Relaxed structures from a DFT study of Cu on Si's site in GeSi3 (P-4m2)

They can include metastable forms and reference structures, such as a clean host or a free molecule. Learned potentials proposed many of the starting structures, and made any amorphous part.

A periodic cell (CuGe24Si71, charge -1), relaxed in r2SCAN:
96
Lattice="7.7711 0 -10.9852 3.8855 11.6566 -5.4926 7.7711 3.8855 10.9852" pbc="T T T"
Si 9.746 9.756 -13.744
Si 9.715 7.785 -12.391
Si 9.771 11.737 -12.443
Si 13.659 11.661 -12.348
Ge 7.827 0.141 -10.996
Ge 11.652 7.768 -10.981
Ge 11.681 11.667 -10.993
Si 7.747 5.758 -9.588
Si 11.634 5.82 -9.579
Si 7.792 9.693 -9.613
Si 11.656 9.723 -9.584
Si 15.556 13.599 -9.57
Cu 7.796 1.9 -9.484
Si 5.868 2.089 -8.277
Si 5.855 9.705 -8.267
Si 9.673 1.897 -8.215
Si 5.82 5.836 -8.223
Si 9.691 5.781 -8.238
Si 9.713 9.7 -8.241
Si 13.599 9.718 -8.234
Si 9.731 3.835 -6.886
Si 9.698 7.746 -6.907
Si 5.822 7.778 -6.888
Si 13.586 7.772 -6.896
Si 5.837 11.619 -6.919
Si 9.704 11.65 -6.891
Si 13.604 11.662 -6.882
Si 5.799 3.914 -6.85
Ge 3.923 0.02 -5.524
Ge 7.776 3.886 -5.491
Ge 11.653 3.89 -5.474
Ge 3.886 7.813 -5.457
Ge 7.764 7.766 -5.487
Ge 11.639 7.764 -5.498
Ge 7.763 11.663 -5.488
Ge 11.651 11.662 -5.494
Ge 15.553 11.668 -5.481
Ge 3.869 3.91 -5.445
Si 3.888 1.945 -4.085
Si 7.774 1.95 -4.078
Si 7.763 5.824 -4.077
Si 11.656 5.834 -4.079
Si 7.765 9.719 -4.089
Si 11.635 9.72 -4.102
Si 15.534 9.716 -4.082
Si 3.911 9.8 -4.109
Si 11.668 13.601 -4.074
Si 15.563 13.623 -4.083
Si 3.857 5.843 -4.043
Si 13.576 9.722 -2.766
Si 1.941 1.924 -2.742
Si 5.826 1.936 -2.738
Si 9.723 1.948 -2.735
Si 5.818 5.821 -2.727
Si 9.709 5.827 -2.737
Si 13.59 5.823 -2.747
Si 5.829 9.734 -2.736
Si 9.702 9.717 -2.748
Si 17.451 9.701 -2.701
Si 9.721 13.589 -2.744
Si 13.621 13.602 -2.744
Si 5.805 3.876 -1.378
Si 9.729 3.893 -1.379
Si 13.649 3.888 -1.396
Si 5.82 7.78 -1.401
Si 9.688 7.781 -1.403
Si 13.556 7.783 -1.429
Si 9.722 11.655 -1.39
Si 13.602 11.654 -1.403
Si 1.882 3.827 -1.34
Ge 3.854 3.85 0.03
Ge 7.769 3.885 0.01
Ge 11.695 3.914 0.007
Ge 15.407 7.658 0.035
Ge 7.756 7.778 0.01
Ge 11.623 7.779 -0.01
Ge 7.8 11.635 0.04
Ge 15.548 11.626 -0.011
Ge 11.663 11.654 0.003
Si 7.759 5.837 1.411
Si 11.673 5.862 1.423
Si 7.791 9.707 1.44
Si 11.657 9.716 1.412
Si 11.666 13.601 1.405
Si 3.862 1.923 1.461
Si 5.813 5.821 2.746
Si 9.712 5.838 2.743
Si 9.728 9.711 2.775
Si 9.722 13.606 2.753
Si 5.826 3.881 4.098
Si 9.728 3.897 4.088
Si 9.72 7.772 4.111
Si 9.729 11.668 4.108
Ge 7.779 3.887 5.492
Ge 7.761 7.773 5.492
Si 7.769 5.834 6.898

A periodic cell (CuGe24Si71, charge +1), relaxed in r2SCAN:
96
Lattice="7.7711 0 -10.9852 3.8855 11.6566 -5.4926 7.7711 3.8855 10.9852" pbc="T T T"
Si 9.674 5.82 -13.673
Si 9.73 9.744 -13.727
Si 9.712 7.784 -12.372
Si 13.632 11.628 -12.365
Si 9.76 11.724 -12.439
Ge 11.659 7.763 -10.981
Ge 11.669 11.664 -10.991
Si 7.735 5.847 -9.57
Si 11.642 5.822 -9.578
Si 7.793 9.73 -9.593
Si 11.664 9.714 -9.591
Si 15.561 13.619 -9.553
Cu 7.751 1.941 -9.488
Si 9.748 1.824 -8.31
Si 9.691 5.802 -8.253
Si 5.843 9.718 -8.244
Si 9.728 9.692 -8.246
Si 13.598 9.714 -8.234
Si 13.611 13.601 -8.224
Si 9.657 3.823 -6.966
Si 5.786 3.925 -6.862
Si 9.712 7.748 -6.896
Si 5.828 7.788 -6.871
Si 13.589 7.772 -6.891
Si 5.875 11.645 -6.89
Si 9.744 11.635 -6.903
Si 13.614 11.656 -6.886
Ge 3.906 0.04 -5.513
Ge 7.759 3.87 -5.503
Ge 11.629 3.855 -5.524
Ge 3.882 7.772 -5.46
Ge 7.777 7.76 -5.487
Ge 11.65 7.759 -5.49
Ge 7.818 11.633 -5.496
Ge 11.675 11.653 -5.49
Ge 15.549 11.665 -5.473
Ge 4.015 11.688 -5.408
Si 7.783 1.943 -4.084
Si 3.885 1.953 -4.07
Si 7.77 5.812 -4.091
Si 11.639 5.812 -4.097
Si 3.925 9.712 -4.051
Si 7.789 9.703 -4.081
Si 11.653 9.71 -4.086
Si 15.534 9.718 -4.067
Si 11.676 13.598 -4.088
Si 15.558 13.614 -4.077
Si 3.865 5.825 -4.031
Si 1.928 1.94 -2.722
Si 5.838 1.928 -2.74
Si 5.832 5.804 -2.732
Si 9.709 5.818 -2.742
Si 13.591 5.824 -2.736
Si 5.861 9.68 -2.719
Si 9.719 9.711 -2.739
Si 13.585 9.731 -2.739
Si 9.747 13.591 -2.735
Si 13.611 13.613 -2.742
Si 5.826 3.865 -1.389
Si 9.724 3.888 -1.386
Si 5.836 7.742 -1.386
Si 9.693 7.77 -1.403
Si 13.557 7.78 -1.397
Si 9.722 11.656 -1.392
Si 13.591 11.673 -1.396
Si 1.896 3.838 -1.322
Si 13.657 3.947 -1.312
Ge 3.879 3.869 0.019
Ge 7.774 3.885 0.011
Ge 11.673 3.91 0.027
Ge 7.768 7.766 0.016
Ge 11.617 7.791 0.003
Ge 7.806 11.658 0.036
Ge 11.655 11.673 0.014
Ge 15.531 11.68 -0.007
Ge 15.435 7.761 0.073
Si 3.931 1.916 1.4
Si 7.751 5.829 1.413
Si 11.612 5.86 1.417
Si 7.774 9.71 1.424
Si 11.64 9.732 1.416
Si 11.66 13.619 1.423
Si 13.561 5.958 2.709
Si 5.811 5.827 2.752
Si 9.679 5.844 2.767
Si 9.707 9.723 2.768
Si 13.569 9.743 2.765
Si 9.744 13.635 2.8
Si 5.822 3.883 4.089
Si 9.716 3.897 4.096
Si 9.698 7.784 4.115
Si 9.722 11.672 4.116
Ge 7.768 3.894 5.503
Ge 7.752 7.779 5.509
Ge 11.621 7.792 5.537
Si 7.763 5.836 6.908

A periodic cell (CuGe24Si71, charge -2, atomic moments summing to 0.5 μB), relaxed in r2SCAN:
96
Lattice="7.7711 0 -10.9852 3.8855 11.6566 -5.4926 7.7711 3.8855 10.9852" pbc="T T T"
Si 9.706 5.811 -13.697
Si 9.747 9.736 -13.749
Si 9.713 7.783 -12.397
Si 9.727 11.717 -12.441
Si 13.625 11.698 -12.411
Ge 7.784 7.765 -10.982
Ge 11.651 7.766 -10.986
Ge 11.665 11.674 -11.023
Ge 7.779 0.125 -10.949
Ge 7.73 3.786 -10.895
Si 7.767 5.799 -9.594
Si 11.637 5.82 -9.58
Si 7.772 9.714 -9.595
Si 11.654 9.734 -9.602
Si 15.546 13.593 -9.588
Cu 7.788 1.91 -9.472
Si 9.695 1.958 -8.281
Si 5.833 5.818 -8.231
Si 9.699 5.804 -8.234
Si 5.846 9.707 -8.245
Si 9.714 9.71 -8.247
Si 13.595 9.711 -8.247
Si 13.602 13.598 -8.239
Si 9.75 3.848 -6.898
Si 5.804 3.867 -6.897
Si 5.82 7.766 -6.891
Si 9.709 7.763 -6.903
Si 13.594 7.771 -6.893
Si 5.795 11.629 -6.89
Si 9.698 11.656 -6.89
Si 13.602 11.655 -6.891
Ge 3.913 0.008 -5.51
Ge 3.893 3.89 -5.469
Ge 7.777 3.876 -5.523
Ge 11.656 3.901 -5.472
Ge 3.882 7.771 -5.468
Ge 7.768 7.772 -5.492
Ge 11.648 7.767 -5.492
Ge 7.751 11.672 -5.495
Ge 11.652 11.658 -5.497
Ge 15.547 11.655 -5.483
Si 3.881 1.941 -4.083
Si 7.774 1.948 -4.094
Si 3.866 5.825 -4.065
Si 7.768 5.817 -4.1
Si 11.675 5.838 -4.068
Si 7.761 9.728 -4.093
Si 11.651 9.719 -4.09
Si 15.543 9.71 -4.075
Si 3.897 9.761 -4.138
Si 11.681 13.604 -4.083
Si 15.566 13.614 -4.088
Si 9.712 5.828 -2.75
Si 5.814 9.736 -2.756
Si 9.705 9.71 -2.751
Si 9.741 13.594 -2.753
Si 13.624 13.593 -2.751
Si 1.945 1.923 -2.735
Si 5.83 1.938 -2.748
Si 5.827 5.828 -2.744
Si 13.601 5.824 -2.723
Si 13.591 9.7 -2.743
Si 1.895 3.851 -1.353
Si 5.816 3.885 -1.394
Si 9.733 3.89 -1.393
Si 13.645 3.863 -1.398
Si 5.82 7.787 -1.409
Si 9.709 7.773 -1.397
Si 13.619 7.77 -1.377
Si 9.716 11.655 -1.398
Si 13.609 11.652 -1.398
Ge 3.872 3.862 0.01
Ge 7.775 3.883 -0.006
Ge 11.687 3.902 -0.002
Ge 7.76 7.771 -0.001
Ge 11.653 7.759 -0.003
Ge 7.765 11.641 -0.001
Ge 11.66 11.65 0.001
Si 3.897 1.939 1.447
Si 7.751 5.83 1.407
Si 11.644 5.838 1.432
Si 7.782 9.714 1.416
Si 11.665 9.707 1.407
Si 11.661 13.598 1.411
Si 5.811 5.822 2.742
Si 9.692 5.824 2.741
Si 13.625 5.893 2.672
Si 9.703 13.591 2.742
Si 9.724 9.704 2.754
Si 5.826 3.882 4.098
Si 9.721 3.884 4.092
Si 9.725 7.768 4.101
Si 9.72 11.653 4.098
Ge 7.775 3.883 5.493
Ge 7.773 7.765 5.492
Si 7.768 5.829 6.909

A periodic cell (CuGe24Si71, atomic moments summing to 0.5 μB), relaxed in r2SCAN:
96
Lattice="7.7711 0 -10.9852 3.8855 11.6566 -5.4926 7.7711 3.8855 10.9852" pbc="T T T"
Si 9.678 5.812 -13.676
Si 9.734 9.742 -13.739
Si 9.765 11.729 -12.455
Si 9.718 7.782 -12.381
Si 13.633 11.66 -12.393
Ge 7.773 7.783 -10.989
Ge 11.663 7.767 -10.983
Ge 11.677 11.673 -11.008
Si 7.749 5.838 -9.56
Si 11.645 5.824 -9.58
Si 7.793 9.724 -9.599
Si 11.662 9.725 -9.599
Si 15.557 13.609 -9.568
Cu 7.77 1.912 -9.481
Si 9.737 1.899 -8.294
Si 9.706 5.811 -8.236
Si 5.845 9.723 -8.246
Si 9.727 9.706 -8.246
Si 13.597 9.717 -8.241
Si 13.607 13.6 -8.236
Si 9.707 3.843 -6.928
Si 5.794 3.912 -6.872
Si 5.824 7.787 -6.879
Si 9.716 7.761 -6.897
Si 13.591 7.776 -6.894
Si 5.838 11.635 -6.885
Si 9.727 11.647 -6.898
Si 13.605 11.657 -6.89
Ge 3.913 0.032 -5.522
Ge 3.859 3.896 -5.456
Ge 7.77 3.875 -5.511
Ge 11.649 3.879 -5.497
Ge 3.879 7.766 -5.46
Ge 7.775 7.768 -5.491
Ge 11.654 7.766 -5.486
Ge 7.789 11.651 -5.497
Ge 11.666 11.656 -5.488
Ge 15.545 11.66 -5.479
Si 3.884 1.945 -4.075
Si 7.778 1.946 -4.092
Si 7.77 5.817 -4.099
Si 11.655 5.824 -4.082
Si 3.913 9.721 -4.089
Si 7.782 9.715 -4.089
Si 11.655 9.714 -4.084
Si 15.534 9.714 -4.069
Si 11.679 13.601 -4.083
Si 15.556 13.612 -4.082
Si 3.865 5.816 -4.043
Si 1.929 1.93 -2.72
Si 5.836 1.933 -2.744
Si 5.832 5.814 -2.74
Si 9.708 5.823 -2.747
Si 13.596 5.82 -2.726
Si 5.844 9.706 -2.738
Si 9.713 9.717 -2.744
Si 13.59 9.719 -2.733
Si 9.746 13.597 -2.739
Si 13.617 13.605 -2.74
Si 5.825 3.875 -1.395
Si 9.722 3.887 -1.396
Si 5.832 7.762 -1.401
Si 9.694 7.775 -1.41
Si 13.572 7.769 -1.383
Si 9.721 11.66 -1.395
Si 13.597 11.663 -1.391
Si 1.895 3.832 -1.32
Si 13.651 3.904 -1.347
Ge 3.882 3.868 0.016
Ge 7.775 3.883 0.005
Ge 11.672 3.901 0.009
Ge 7.764 7.772 0.007
Ge 11.618 7.783 -0.001
Ge 7.789 11.658 0.017
Ge 11.654 11.668 0.012
Ge 0.071 0.062 0.072
Ge 15.445 7.749 0.095
Si 3.924 1.927 1.417
Si 7.751 5.831 1.405
Si 11.617 5.849 1.411
Si 7.775 9.716 1.415
Si 11.645 9.725 1.411
Si 11.659 13.613 1.419
Si 13.575 5.962 2.679
Si 5.816 5.828 2.751
Si 9.682 5.837 2.756
Si 9.709 9.717 2.763
Si 13.576 9.739 2.767
Si 9.725 13.619 2.777
Si 5.829 3.887 4.096
Si 9.719 3.895 4.093
Si 9.703 7.777 4.107
Si 9.719 11.663 4.107
Ge 7.774 3.894 5.504
Ge 7.758 7.775 5.504
Si 7.766 5.836 6.912

A periodic cell (CuGe24Si71, charge -1), relaxed in r2SCAN:
96
Lattice="7.7711 0 -10.9852 3.8855 11.6566 -5.4926 7.7711 3.8855 10.9852" pbc="T T T"
Si 9.698 5.831 -13.704
Si 9.731 9.759 -13.726
Si 9.714 7.791 -12.39
Si 9.727 11.725 -12.407
Si 13.646 11.646 -12.33
Ge 7.774 7.721 -10.983
Ge 11.65 7.766 -10.977
Ge 7.79 11.652 -10.988
Ge 11.66 11.658 -10.98
Si 7.748 5.736 -9.598
Si 11.635 5.813 -9.578
Si 7.777 9.693 -9.596
Si 11.651 9.712 -9.577
Si 15.555 13.605 -9.56
Cu 7.787 1.946 -9.501
Si 5.847 9.699 -8.254
Si 9.668 1.842 -8.238
Si 5.886 2.033 -8.247
Si 5.829 5.823 -8.222
Si 9.686 5.775 -8.241
Si 9.708 9.697 -8.234
Si 13.597 9.718 -8.229
Si 9.698 3.808 -6.92
Si 5.795 3.9 -6.856
Si 9.697 7.737 -6.907
Si 5.826 7.777 -6.89
Si 13.586 7.769 -6.893
Si 5.86 11.642 -6.929
Si 9.713 11.65 -6.9
Si 13.608 11.662 -6.889
Ge 3.877 3.914 -5.458
Ge 7.768 3.881 -5.492
Ge 11.635 3.873 -5.499
Ge 3.895 7.818 -5.465
Ge 7.768 7.764 -5.484
Ge 11.637 7.766 -5.497
Ge 7.779 11.658 -5.49
Ge 11.654 11.667 -5.502
Ge 15.553 11.673 -5.483
Si 3.886 1.949 -4.089
Si 7.771 1.942 -4.078
Si 7.767 5.816 -4.08
Si 11.644 5.818 -4.099
Si 3.868 5.862 -4.059
Si 7.766 9.713 -4.086
Si 11.635 9.721 -4.109
Si 15.539 9.721 -4.085
Si 3.91 9.819 -4.09
Si 11.67 13.595 -4.08
Si 15.56 13.62 -4.084
Si 13.584 5.842 -2.759
Si 13.574 9.744 -2.775
Si 1.95 1.945 -2.75
Si 5.823 1.944 -2.739
Si 9.718 1.954 -2.733
Si 5.821 5.822 -2.731
Si 9.711 5.83 -2.736
Si 5.836 9.725 -2.721
Si 9.707 9.718 -2.741
Si 9.719 13.596 -2.749
Si 13.616 13.613 -2.738
Si 1.895 3.87 -1.379
Si 5.806 3.876 -1.382
Si 9.729 3.893 -1.38
Si 13.65 3.931 -1.372
Si 5.823 7.768 -1.395
Si 9.704 7.775 -1.395
Si 13.559 7.807 -1.447
Si 9.714 11.66 -1.393
Si 13.598 11.662 -1.399
Ge 0.098 0.143 -0.013
Ge 3.851 3.857 0.024
Ge 7.767 3.887 0.012
Ge 11.688 3.922 0.021
Ge 15.438 7.634 -0.025
Ge 7.764 7.772 0.015
Ge 11.647 7.771 0.001
Ge 11.655 11.658 0.009
Ge 7.8 11.637 0.054
Si 3.861 1.917 1.446
Si 7.763 5.826 1.418
Si 11.685 5.856 1.447
Si 7.788 9.698 1.442
Si 11.66 9.712 1.412
Si 11.661 13.605 1.41
Si 5.811 5.825 2.75
Si 9.715 5.844 2.751
Si 9.729 9.719 2.776
Si 9.728 13.633 2.773
Si 5.82 3.879 4.092
Si 9.721 3.899 4.096
Si 9.719 7.776 4.111
Si 9.73 11.678 4.104
Ge 7.769 3.892 5.495
Ge 7.762 7.779 5.495
Si 7.77 5.834 6.898

A periodic cell (CuGe24Si71, charge -2, atomic moments summing to 0.6 μB), relaxed in r2SCAN:
96
Lattice="7.7711 0 -10.9852 3.8855 11.6566 -5.4926 7.7711 3.8855 10.9852" pbc="T T T"
Si 9.717 5.83 -13.718
Si 9.736 9.745 -13.735
Si 9.712 7.786 -12.396
Si 9.699 11.709 -12.412
Si 13.623 11.699 -12.406
Ge 7.778 0.139 -10.974
Ge 7.781 7.734 -10.972
Ge 11.653 7.768 -10.985
Ge 7.783 11.644 -10.977
Ge 11.658 11.668 -11.018
Ge 7.763 3.753 -10.94
Si 7.766 5.756 -9.593
Si 11.639 5.817 -9.583
Si 7.765 9.694 -9.584
Si 11.654 9.726 -9.599
Si 15.545 13.587 -9.587
Cu 7.782 1.913 -9.474
Si 5.865 1.971 -8.289
Si 9.686 1.952 -8.28
Si 5.833 5.809 -8.227
Si 9.701 5.801 -8.232
Si 5.838 9.707 -8.236
Si 9.714 9.713 -8.242
Si 13.596 9.714 -8.243
Si 9.743 3.843 -6.9
Si 5.801 3.853 -6.898
Si 5.823 7.763 -6.899
Si 9.709 7.759 -6.907
Si 13.594 7.771 -6.894
Si 5.806 11.644 -6.897
Si 9.703 11.658 -6.896
Si 13.604 11.656 -6.897
Ge 3.889 3.897 -5.473
Ge 7.773 3.877 -5.519
Ge 11.656 3.895 -5.474
Ge 3.891 7.796 -5.476
Ge 7.769 7.772 -5.492
Ge 11.648 7.769 -5.491
Ge 7.758 11.675 -5.491
Ge 11.655 11.661 -5.499
Ge 15.547 11.66 -5.485
Si 3.881 1.941 -4.087
Si 7.773 1.941 -4.099
Si 3.876 5.844 -4.081
Si 7.77 5.814 -4.101
Si 11.67 5.832 -4.075
Si 7.767 9.722 -4.095
Si 11.655 9.716 -4.094
Si 15.543 9.711 -4.081
Si 3.892 9.79 -4.127
Si 11.682 13.597 -4.082
Si 15.562 13.61 -4.088
Si 5.819 9.744 -2.753
Si 9.737 13.599 -2.751
Si 1.948 1.94 -2.737
Si 5.83 1.945 -2.75
Si 9.714 1.947 -2.747
Si 5.828 5.834 -2.745
Si 9.712 5.83 -2.748
Si 13.599 5.834 -2.727
Si 9.71 9.713 -2.747
Si 13.593 9.71 -2.744
Si 13.622 13.598 -2.741
Si 1.914 3.882 -1.387
Si 5.819 3.886 -1.4
Si 9.727 3.888 -1.396
Si 13.628 3.876 -1.4
Si 5.823 7.789 -1.414
Si 9.718 7.77 -1.398
Si 13.625 7.777 -1.385
Si 13.608 11.65 -1.395
Si 9.715 11.656 -1.4
Ge 3.874 3.865 0.006
Ge 7.772 3.884 -0.001
Ge 11.676 3.907 0.007
Ge 7.764 7.771 0
Ge 11.663 7.751 0.005
Ge 7.766 11.639 0.004
Ge 11.658 11.651 0.006
Si 3.889 1.94 1.447
Si 7.751 5.825 1.407
Si 11.656 5.83 1.449
Si 7.782 9.707 1.415
Si 11.663 9.7 1.406
Si 11.659 13.596 1.409
Si 5.809 5.826 2.747
Si 9.693 5.828 2.745
Si 9.705 13.6 2.745
Si 9.723 9.708 2.759
Si 5.826 3.882 4.096
Si 9.72 3.886 4.097
Si 9.719 7.766 4.101
Si 9.722 11.658 4.094
Ge 7.773 3.887 5.497
Ge 7.77 7.769 5.497
Si 7.771 5.827 6.908

A periodic cell (CuGe12Si35, charge +1), relaxed in HSE06:
48
Lattice="-3.8855 -7.7711 -5.4926 3.8855 -7.7711 5.4926 -7.7711 3.8855 5.4926" pbc="T T T"
Ge -3.881 -7.743 -5.421
Si -5.94 -5.833 -2.907
Si -5.828 -7.736 -1.466
Si -5.817 -3.929 -1.465
Si -1.938 -7.745 -1.425
Si -1.947 -3.932 -1.431
Si -1.942 -11.671 -1.344
Ge -7.749 -7.766 -0.009
Ge -3.896 -7.753 -0.042
Ge -7.729 -3.901 -0.009
Ge -3.892 -3.913 -0.037
Ge -0.004 -11.648 0.065
Si -3.901 -9.695 1.381
Si -7.749 -5.84 1.406
Si -3.902 -5.842 1.396
Si 0.003 -5.831 1.437
Si -3.84 -1.958 1.367
Si -7.632 -1.949 1.406
Si -0.02 -9.704 1.493
Si 0.029 -1.953 1.464
Cu 0.003 -13.586 1.598
Si -9.607 -1.959 2.603
Si -1.958 -5.822 2.74
Si -1.937 -1.944 2.744
Si -5.827 -9.703 2.756
Si -1.988 -9.702 2.763
Si 1.933 -9.711 2.806
Si -9.67 -5.822 2.773
Si -5.829 -5.839 2.772
Si -5.734 -1.955 2.754
Si -5.827 -11.617 4.146
Si -5.826 -7.796 4.147
Si -1.964 -7.753 4.094
Si -5.812 -3.896 4.106
Si -1.962 -3.884 4.088
Si -5.812 -0.004 4.094
Si 1.938 -7.731 4.158
Ge -3.874 -7.768 5.527
Ge -0.037 -7.763 5.502
Ge -7.773 -3.887 5.473
Ge -3.885 -3.886 5.514
Ge -0.036 -3.873 5.493
Ge -7.766 -0.011 5.461
Si -3.937 -5.82 6.922
Si -0.15 -5.807 6.899
Si -3.878 -1.939 6.901
Si -2.038 -5.815 8.287
Si -5.813 -1.931 8.252

A periodic cell (CuGe12Si35, net moment 1 μB), relaxed in HSE06:
48
Lattice="-3.8855 -7.7711 -5.4926 3.8855 -7.7711 5.4926 -7.7711 3.8855 5.4926" pbc="T T T"
Si -5.882 -5.835 -2.836
Si -1.955 -11.665 -1.386
Si -5.84 -7.741 -1.427
Si -1.917 -7.742 -1.401
Si -5.835 -3.918 -1.429
Si -1.932 -3.917 -1.403
Ge -0.008 -15.446 0.008
Ge -0.015 -11.742 0.006
Ge -7.761 -7.764 0.009
Ge -3.886 -7.754 -0.03
Ge -7.748 -3.883 0.011
Ge -3.89 -3.899 -0.022
Si -3.892 -9.702 1.375
Si -7.758 -5.828 1.414
Si -3.895 -5.835 1.4
Si -0.003 -5.828 1.42
Si -3.862 -1.951 1.388
Si -7.7 -1.94 1.432
Si -0.008 -9.773 1.454
Si 0.021 -1.878 1.45
Cu 0.009 -13.589 1.576
Si -5.821 -9.707 2.737
Si -1.97 -9.722 2.749
Si -1.952 -5.828 2.746
Si 1.94 -5.823 2.744
Si -9.66 -1.949 2.677
Si -1.94 -1.931 2.75
Si 1.939 -9.73 2.779
Si -9.684 -5.805 2.773
Si -5.825 -5.83 2.766
Si -5.777 -1.944 2.756
Si -5.824 -11.626 4.119
Si -5.827 -7.79 4.116
Si -1.953 -7.772 4.091
Si 1.924 -7.751 4.117
Si -5.815 -3.89 4.106
Si -1.947 -3.884 4.087
Si -5.821 0.004 4.105
Ge -3.878 -7.78 5.513
Ge -0.027 -7.764 5.507
Ge -7.764 -3.914 5.498
Ge -3.879 -3.887 5.507
Ge -0.02 -3.889 5.498
Ge -7.769 0.031 5.492
Si -3.914 -5.829 6.909
Si -0.081 -5.818 6.919
Si -3.886 -1.942 6.898
Si -2 -5.822 8.266

A periodic cell (CuGe12Si35, charge -1), relaxed in HSE06:
48
Lattice="-3.8855 -7.7711 -5.4926 3.8855 -7.7711 5.4926 -7.7711 3.8855 5.4926" pbc="T T T"
Si -5.81 -5.825 -2.781
Si -1.93 -9.674 -2.73
Si -1.958 -11.66 -1.431
Si -5.856 -7.73 -1.398
Si -1.908 -7.734 -1.395
Si -5.863 -3.921 -1.392
Si -1.926 -3.913 -1.389
Ge -7.771 -7.773 0.02
Ge -3.881 -7.76 -0.029
Ge 0.009 -7.835 0.014
Ge -7.773 -3.858 0.027
Ge -3.892 -3.88 -0.014
Ge -0.002 -3.818 0.012
Si -0.001 -9.852 1.414
Si -3.867 -9.71 1.362
Si -7.774 -5.82 1.406
Si -3.884 -5.829 1.39
Si -0.007 -5.831 1.39
Si -3.866 -1.942 1.402
Si 0.017 -1.802 1.415
Cu 0.006 -13.607 1.525
Si -7.761 -1.932 1.457
Si 1.941 -9.755 2.749
Si -5.803 -9.716 2.704
Si -1.948 -9.748 2.748
Si -5.823 -5.824 2.738
Si -1.944 -5.831 2.743
Si 1.924 -5.832 2.721
Si -9.724 -1.938 2.719
Si -5.803 -1.938 2.751
Si -1.93 -1.906 2.752
Si -5.807 -11.648 4.066
Si -5.817 -7.787 4.066
Si -1.934 -7.786 4.084
Si 1.924 -7.774 4.067
Si -5.821 -3.893 4.093
Si -1.926 -3.877 4.078
Si -5.826 0.009 4.102
Ge -7.763 -11.489 5.408
Ge -7.776 -7.946 5.422
Ge -3.88 -7.796 5.492
Ge 0 -7.763 5.502
Ge -3.874 -3.89 5.487
Ge 0.004 -3.907 5.495
Si -3.899 -5.841 6.883
Si -0.008 -5.832 6.933
Si -3.89 -1.954 6.892
Si -1.965 -5.838 8.223

A periodic cell (CuGe12Si35, charge -2, net moment 1 μB), relaxed in HSE06:
48
Lattice="-3.8855 -7.7711 -5.4926 3.8855 -7.7711 5.4926 -7.7711 3.8855 5.4926" pbc="T T T"
Si -5.795 -5.834 -2.786
Si -1.976 -5.817 -2.779
Si -1.941 -9.683 -2.738
Si -1.925 -11.643 -1.417
Si -5.856 -7.737 -1.409
Si -1.907 -7.729 -1.411
Si -5.864 -3.926 -1.408
Si -1.915 -3.914 -1.405
Ge -7.771 -7.778 0.019
Ge -3.88 -7.766 -0.031
Ge 0.006 -7.808 0.019
Ge -7.779 -3.856 0.019
Ge -3.886 -3.88 -0.028
Ge 0 -3.842 0.02
Si -0.004 -9.801 1.379
Si -3.879 -9.713 1.373
Si -7.772 -5.818 1.401
Si -3.878 -5.824 1.379
Si 0.006 -5.829 1.393
Si -3.862 -1.946 1.391
Si 0.019 -1.853 1.383
Cu 0.004 -13.599 1.502
Si -7.775 -1.932 1.454
Si -5.814 -9.715 2.733
Si -1.944 -9.743 2.742
Si 1.924 -9.744 2.742
Si -5.814 -5.823 2.734
Si -1.94 -5.834 2.744
Si -5.803 -1.935 2.74
Si -1.922 -1.919 2.745
Si 1.93 -5.833 2.75
Si -5.838 -11.661 4.082
Si -5.842 -7.766 4.076
Si -1.94 -7.789 4.085
Si 1.953 -7.792 4.075
Si -5.823 -3.884 4.087
Si -1.927 -3.88 4.081
Si -5.827 0.005 4.095
Ge -7.774 -11.521 5.478
Ge -7.771 -7.908 5.483
Ge -3.891 -7.791 5.491
Ge 0.01 -7.765 5.492
Ge -3.878 -3.89 5.493
Ge 0.015 -3.909 5.494
Si -3.902 -5.843 6.888
Si 0.002 -5.84 6.928
Si -3.893 -1.952 6.901
Si -1.956 -5.832 8.222

A periodic cell (CuGe12Si35, charge -3), relaxed in HSE06:
48
Lattice="-3.8855 -7.7711 -5.4926 3.8855 -7.7711 5.4926 -7.7711 3.8855 5.4926" pbc="T T T"
Si -5.769 -5.836 -2.802
Si -2.015 -5.811 -2.792
Si -1.952 -9.693 -2.749
Si -1.891 -11.626 -1.399
Si -5.852 -7.739 -1.427
Si -1.908 -7.72 -1.429
Si -5.866 -3.928 -1.425
Si -1.908 -3.919 -1.423
Ge -3.86 -11.677 0.001
Ge -7.764 -7.783 0.015
Ge -3.879 -7.773 -0.034
Ge -0.001 -7.774 0.02
Ge -7.786 -3.853 0.01
Ge -3.881 -3.879 -0.041
Ge 0.002 -3.874 0.024
Ge -0.012 -15.442 0.061
Ge -0.002 -11.751 0.063
Si -0.005 -9.744 1.342
Si 0.025 -1.908 1.346
Si -3.894 -9.713 1.388
Si -7.772 -5.815 1.396
Si -3.877 -5.821 1.37
Si 0.021 -5.828 1.404
Si -3.861 -1.949 1.384
Cu -0.002 -13.596 1.468
Si -7.795 -1.934 1.455
Si -1.937 -9.734 2.733
Si 1.908 -9.735 2.731
Si -5.809 -5.824 2.733
Si -1.939 -5.837 2.743
Si -5.806 -1.934 2.731
Si -1.909 -1.932 2.732
Si -5.827 -9.715 2.767
Si 1.939 -5.834 2.784
Si -5.872 -11.679 4.103
Si -1.943 -7.791 4.089
Si 1.99 -7.814 4.084
Si -5.874 -7.747 4.095
Si -5.826 -3.877 4.085
Si -1.926 -3.882 4.082
Si -5.825 0.001 4.092
Ge -3.903 -7.788 5.49
Ge 0.026 -7.768 5.48
Ge -3.879 -3.889 5.497
Si -3.904 -5.845 6.892
Si 0.017 -5.847 6.922
Si -3.895 -1.95 6.912
Si -1.944 -5.829 8.219
